Relaxed structures: Fm-3m Au(100) on Im-3m Cr(100)

1 cell of Au(100) on 1 of Cr(100), with [01-1] along [010]; the film is strained by +1.5% and +1.5% in the plane and −2.7% along its normal. The learned potential PET-MAD placed the film on the substrate, for up to three pairs of terminations. DFT then relaxed up to 6 Å on each side of the interface, with the rest of the substrate held and the rest of the film rigid, and the same atoms of each slab alone.

The interface (Au6Cr8), relaxed in r2SCAN+rVV10:
14
Lattice="2.9508 0 0 0 2.9508 0 0 0 35.84" pbc="T T F"
Cr 1.475 1.475 6.881
Cr 0 0 8.357
Cr 1.475 1.475 9.832
Cr 0 0 11.308
Cr 1.475 1.476 12.783
Cr 0 0.001 14.25
Cr 1.475 1.477 15.736
Cr 0 0.002 17.157
Au 1.475 1.478 18.967
Au 0 0.005 20.979
Au 1.475 1.482 22.97
Au 2.949 0.007 24.958
Au 1.471 1.477 26.974
Au 2.949 0.003 28.95

The strained slab of Fm-3m Au(100) alone (Au6), relaxed in r2SCAN+rVV10:
6
Lattice="2.9508 0 0 0 2.9508 0 0 0 23.04" pbc="T T F"
Au 1.474 1.482 6.641
Au 2.949 0.007 8.568
Au 1.473 1.482 10.547
Au 2.947 0.007 12.522
Au 1.469 1.476 14.538
Au 2.947 0.002 16.514
